Relaxed structures: amorphous Co67Ta19Nb14

A learned potential made each cell by melting and quenching, and DFT then relaxed it at 0 K.

A cell of the glass, with its volume free (67 Co, 14 Nb and 19 Ta atoms), relaxed in r2SCAN:
100
Lattice="10.9247 0 0 0 10.9247 0 0 0 10.9247" pbc="T T T"
Co 3.174 5.237 0.06
Nb 1.301 7.498 0.33
Ta 0.971 10.556 0.319
Co 7.665 5.289 0.414
Co 10.134 5.661 0.487
Ta 10.854 3.043 0.584
Co 8.416 2.989 0.806
Co 9.685 0.808 0.969
Nb 5.798 2.892 0.99
Co 7.693 9.738 0.964
Co 3.428 1.306 1.255
Nb 6.433 7.373 1.286
Co 5.595 0.377 1.417
Co 5.205 5.311 1.431
Co 1.314 5.142 1.522
Ta 3.512 9.628 1.511
Co 9.819 9.138 1.903
Co 1.256 1.492 2.142
Co 8.592 6.718 2.145
Ta 3.167 3.654 2.263
Co 1.375 8.964 2.383
Co 9.805 4.617 2.49
Nb 3.452 6.843 2.505
Ta 7.749 0.679 2.665
Co 5.837 9.349 2.684
Ta 7.385 4.311 2.851
Ta 0.087 6.845 2.868
Co 9.672 2.231 2.954
Co 10.723 10.885 2.995
Co 0.753 3.562 3.281
Co 4.251 0.039 3.423
Co 4.945 4.598 3.645
Co 6.163 6.755 3.605
Ta 5.421 2.171 3.749
Ta 7.944 8.635 3.725
Co 2.247 5.286 3.99
Co 2.665 1.901 4.07
Co 8.575 6.103 4.402
Co 10.88 8.889 4.38
Co 2.135 7.651 4.538
Ta 2.055 10.289 4.561
Co 0.406 1.524 4.662
Co 6.501 0.014 4.856
Co 7.876 2.148 4.861
Ta 9.605 3.819 5.018
Co 4.307 6.402 5.026
Ta 4.928 8.919 5.02
Ta 9.316 10.851 5.108
Co 0.105 6.08 5.168
Co 1.25 3.679 5.499
Co 4.06 0.718 5.631
Nb 6.668 4.652 5.618
Nb 3.812 3.706 5.672
Co 9.28 7.972 5.7
Co 6.806 7.19 6.004
Co 5.951 2.05 6.267
Co 2.308 5.759 6.36
Co 7.342 9.371 6.415
Co 0.542 10.505 6.517
Co 3.274 7.905 6.624
Co 9.065 5.701 6.702
Co 10.07 1.862 6.808
Ta 0.702 7.922 6.762
Nb 1.755 1.759 6.89
Co 7.793 0.791 6.95
Co 4.628 5.91 7.232
Co 5.498 10.697 7.214
Co 8.036 3.305 7.321
Ta 0.312 4.763 7.472
Ta 2.882 10.066 7.588
Co 9.507 10.197 7.704
Co 4.077 1.731 7.766
Co 5.505 3.744 7.832
Co 7.029 5.651 7.986
Nb 8.673 7.754 8.028
Ta 5.321 8.219 8.199
Nb 2.9 4.046 8.465
Co 6.389 1.637 8.604
Co 0.376 0.483 8.785
Nb 2.64 6.915 8.88
Co 0.511 2.807 9.024
Co 0.499 9.066 9.044
Co 10.758 6.772 9.053
Nb 7.323 10.099 9.06
Nb 9.094 1.735 9.249
Nb 9.085 4.801 9.367
Co 2.402 1.176 9.606
Co 7.036 3.455 9.735
Ta 5.362 5.465 9.806
Co 7.012 7.45 9.838
Ta 4.685 0.286 9.863
Co 4.481 2.869 9.906
Co 2.959 9.346 9.947
Co 0.994 4.959 10.026
Co 9.526 10.23 10.192
Nb 9.265 7.816 10.827
Co 7.295 0.977 10.865
Co 2.29 3.061 10.912
Co 4.147 7.413 10.914
Co 5.563 9.247 10.897

A cell of the glass, with its volume free (67 Co, 14 Nb and 19 Ta atoms), relaxed in r2SCAN:
100
Lattice="10.9224 0 0 0 10.9224 0 0 0 10.9224" pbc="T T T"
Co 9.165 1.182 0.214
Co 5.028 6.917 0.205
Nb 8.953 4.777 0.259
Ta 0.73 1.314 0.573
Co 8.788 7.177 0.62
Co 1.266 9.673 0.709
Co 6.757 10.913 0.731
Ta 9.516 9.717 0.802
Co 3.193 0.926 0.944
Nb 3.986 9.294 0.877
Nb 0.325 7.148 1.034
Ta 6.791 8.472 1.17
Nb 0.841 4.283 1.355
Co 3.122 3.169 1.454
Co 5.345 2.065 1.609
Co 4.944 4.58 1.604
Co 2.802 5.818 1.59
Co 9.824 2.873 1.944
Co 7.243 3.791 1.971
Co 6.984 6.087 1.956
Co 10.417 0.309 2.522
Ta 7.948 1.379 2.454
Co 4.653 6.959 2.496
Co 2.403 7.999 2.453
Co 9.474 5.384 2.62
Ta 2.29 10.555 2.948
Co 1.203 2.042 3.022
Co 0.206 9.025 3.021
Co 7.769 9.933 2.981
Ta 5.307 10.885 2.988
Nb 9.039 7.76 3.132
Co 3.638 1.903 3.451
Co 2.512 4.181 3.472
Co 6.432 7.962 3.613
Ta 0.815 6.362 3.748
Co 5.846 2.751 3.788
Co 4.183 8.717 3.92
Co 0.063 3.886 3.955
Ta 5.494 5.18 4.105
Nb 8.321 3.776 4.266
Co 7.694 6.111 4.334
Co 9.919 1.786 4.367
Co 3.261 6.414 4.57
Co 7.245 0.938 4.689
Co 0.682 10.893 4.738
Co 1.851 8.621 4.796
Nb 9.212 10.352 4.889
Co 3.369 10.665 5.159
Co 3.815 3.597 5.279
Co 9.832 5.741 5.442
Co 10.542 8.309 5.402
Nb 1.929 1.936 5.535
Ta 6.267 9.606 5.474
Co 1.519 4.747 5.641
Co 8.186 7.958 5.635
Ta 5.111 1.348 5.84
Co 5.631 7.087 5.851
Co 10.692 3.141 6.231
Co 5.947 3.682 6.325
Nb 3.675 8.484 6.55
Ta 8.116 2.458 6.583
Co 10.264 0.84 6.746
Ta 7.434 5.652 6.81
Ta 1.095 6.869 6.786
Ta 3.948 5.416 6.878
Co 7.731 0.061 6.965
Nb 1.279 10.055 7.053
Co 9.52 7.219 7.51
Co 9.577 9.515 7.46
Co 3.291 0.396 7.594
Co 7.265 8.495 7.712
Co 5.409 10.221 7.749
Co 1.79 4.292 7.946
Nb 3.783 2.68 8.045
Ta 10.116 4.641 7.968
Co 6.271 1.844 8.306
Ta 0.886 1.872 8.396
Co 2.71 6.855 8.525
Co 5.739 4.324 8.561
Nb 5.318 7.162 8.596
Co 9.109 1.845 8.76
Co 7.999 3.949 8.887
Co 3.472 9.128 9.068
Co 7.719 6.422 9.274
Nb 0.688 8.436 9.398
Ta 7.763 10.689 9.362
Co 10.532 10.746 9.406
Co 10.129 6.513 9.631
Co 8.838 8.489 9.58
Co 2.13 0.029 9.747
Co 5.958 9.051 9.892
Nb 4.816 0.425 9.992
Co 1.063 5.351 9.965
Ta 3.586 5.081 10.09
Co 2.175 2.941 10.158
Co 10.476 3.146 10.192
Co 4.674 2.911 10.427
Ta 7.129 2.447 10.669
Co 6.347 5.042 10.674
Co 2.599 7.531 10.847

A cell of the glass, with its volume free (67 Co, 14 Nb and 19 Ta atoms), relaxed in r2SCAN:
100
Lattice="10.9385 0 0 0 10.9385 0 0 0 10.9385" pbc="T T T"
Co 7.956 2.104 0.035
Co 8.896 4.419 0.128
Ta 3.058 8.822 0.111
Co 5.332 9.8 0.164
Co 5.469 1.565 0.301
Co 9.927 10.928 0.315
Co 1.267 6.977 0.435
Co 7.309 6.288 0.72
Ta 0.461 4.535 0.836
Ta 3.501 3.63 1.207
Co 5.502 7.789 1.283
Co 10.545 8.245 1.406
Nb 7.958 8.988 1.398
Ta 3.563 0.696 1.523
Co 1.356 10.134 1.497
Co 9.509 2.633 1.636
Co 2.818 5.96 1.779
Nb 0.926 1.781 1.912
Co 5.496 5.273 1.902
Co 9.39 6.179 1.922
Co 8.361 0.727 2.065
Co 6.097 10.842 2.083
Co 7.915 4.367 2.306
Co 3.973 9.442 2.405
Nb 6.061 2.425 2.577
Co 10.259 10.213 2.608
Co 0.492 6.132 2.937
Ta 1.812 8.231 3.043
Co 4.256 7.175 3.067
Co 10.367 3.873 3.295
Co 1.806 4.192 3.279
Ta 7.2 6.799 3.362
Co 3.22 2.285 3.51
Co 9.463 8.091 3.488
Co 5.992 8.882 3.536
Co 10.117 1.2 3.758
Nb 4.23 4.687 3.834
Ta 7.847 10.47 4.15
Ta 2.055 10.831 4.062
Nb 4.961 0.22 4.274
Co 6.639 4.536 4.331
Co 9.186 5.56 4.439
Ta 8.358 2.719 4.478
Co 2.496 6.399 4.697
Co 3.892 8.827 4.777
Ta 0.856 2.384 5.041
Co 5.164 2.625 5.046
Co 5.332 6.83 5.075
Ta 0.081 7.219 5.229
Nb 10.465 10.016 5.205
Co 0.524 4.836 5.269
Co 3.043 1.566 5.758
Co 8.72 7.949 5.75
Co 2.736 4.131 5.854
Co 1.783 8.831 5.925
Nb 6.315 8.915 6.084
Co 5.015 4.914 6.284
Ta 7.493 5.787 6.428
Ta 6.808 0.897 6.498
Co 6.913 3.331 6.529
Co 9.662 3.916 6.485
Co 1.236 0.08 6.617
Nb 9.696 1.417 6.782
Nb 3.849 10.447 6.825
Co 1.52 6.232 7.048
Nb 3.634 7.482 6.954
Co 8.697 10.007 7.099
Co 9.918 6.083 7.338
Ta 4.345 2.645 7.422
Ta 10.797 8.448 7.844
Ta 1.327 3.787 7.999
Co 5.802 6.862 7.957
Co 8.113 7.797 8.048
Co 3.515 5.144 8.095
Co 1.951 1.446 8.297
Co 5.82 4.459 8.471
Co 2.127 9.673 8.527
Nb 8.179 3.318 8.595
Nb 6.576 10.006 8.671
Co 10.791 10.875 8.666
Co 4.481 8.842 8.898
Co 8.55 0.772 8.968
Co 6.192 1.766 8.954
Co 10.163 4.46 9.118
Co 0.567 6.273 9.19
Co 2.513 7.267 9.219
Co 7.547 5.78 9.292
Ta 3.895 0.457 9.572
Co 4.103 3.254 9.745
Co 9.003 9.405 9.67
Nb 10.563 2.195 10.006
Co 6.753 7.985 10.08
Co 2.367 4.991 10.228
Ta 4.619 6.221 10.301
Nb 9.486 6.964 10.339
Co 0.441 8.987 10.258
Co 1.511 0.241 10.414
Co 2.001 2.519 10.55
Ta 6.34 3.924 10.929
Co 7.356 10.896 10.868

A cell of the glass, with its volume free (67 Co, 14 Nb and 19 Ta atoms), relaxed in r2SCAN:
100
Lattice="10.9189 0 0 0 10.9189 0 0 0 10.9189" pbc="T T T"
Ta 1.865 3.145 0.03
Co 3.586 5.238 0.111
Co 8.865 8.698 0.062
Nb 7.801 2.982 0.524
Co 6.07 5.187 0.751
Co 10.806 7.106 0.751
Ta 2.46 7.388 0.833
Co 5.923 1.023 0.869
Co 8.51 6.26 1.045
Co 2.132 9.804 1.021
Ta 4.583 9.796 1.054
Co 9.53 1.121 1.153
Nb 10.669 9.925 1.22
Co 1.284 5.062 1.28
Co 1.006 1.272 1.409
Co 10.264 3.219 1.74
Nb 6.649 7.905 1.94
Co 3.567 1.882 1.966
Co 4.563 6.668 2.102
Nb 7.809 10.589 2.079
Co 6.019 3.199 2.302
Co 9.418 8.203 2.383
Ta 3.879 4.277 2.478
Co 8.17 4.511 2.573
Co 8.077 2.071 2.826
Co 0.995 8.21 2.926
Nb 10.491 5.805 2.976
Ta 1.397 3.138 3.149
Co 2.252 6.116 3.064
Ta 2.058 0.063 3.224
Co 5.754 9.89 3.346
Co 6.159 5.369 3.471
Nb 3.581 8.495 3.465
Co 8.092 6.779 3.555
Ta 10.241 1.185 3.687
Ta 5.373 1.315 3.798
Co 10.511 9.84 3.809
Co 9.713 3.604 4.097
Co 8.053 9.149 4.161
Co 5.992 7.664 4.433
Co 4.144 6.154 4.52
Co 3.199 2.215 4.559
Co 7.76 0.51 4.747
Co 7.238 3.153 4.652
Co 10.038 7.726 4.75
Co 2.44 4.598 4.992
Co 3.731 10.532 4.952
Nb 1.633 6.954 5.236
Nb 8.225 5.352 5.436
Co 1.44 9.388 5.383
Nb 4.979 3.928 5.476
Co 10.663 5.394 5.55
Co 0.593 3.313 5.713
Co 3.958 8.175 5.908
Nb 1.341 0.956 5.961
Nb 6.113 9.875 6.016
Co 7.863 7.933 6.065
Ta 9.644 10.154 6.147
Nb 9.303 2.306 6.293
Co 5.832 6.255 6.338
Co 4.16 1.243 6.527
Nb 6.483 1.782 6.639
Co 2.69 3.247 6.84
Co 3.607 5.875 6.958
Ta 10.286 7.541 7.192
Co 7.163 4.066 7.337
Co 3.42 10.076 7.253
Co 1.373 5.33 7.369
Co 2.191 7.97 7.534
Co 8.047 0.411 7.654
Co 7.678 6.46 7.793
Co 1.094 10.007 7.764
Ta 9.737 4.848 7.885
Co 4.73 3 8.032
Co 10.532 0.889 8.173
Ta 5.111 8.145 8.211
Co 0.68 3.094 8.309
Co 7.669 8.967 8.279
Ta 2.64 1.345 8.639
Co 8.932 2.662 8.796
Co 9.826 9.622 8.819
Co 2.928 4.258 8.937
Ta 5.378 5.255 8.893
Ta 5.411 0.161 9.051
Co 6.719 2.31 9.247
Co 3.117 6.768 9.175
Co 9.546 6.929 9.506
Co 3.174 9.447 9.587
Co 7.773 4.752 9.689
Ta 0.804 8.367 9.725
Co 1.096 5.734 9.762
Co 0.968 0.091 10.085
Ta 8.324 0.261 10.104
Ta 7.141 7.161 10.099
Co 10.563 2.059 10.276
Co 6.495 9.52 10.566
Ta 4.752 2.95 10.68
Co 4.816 7.424 10.739
Nb 10.113 4.666 10.755
Co 3.238 0.754 10.915
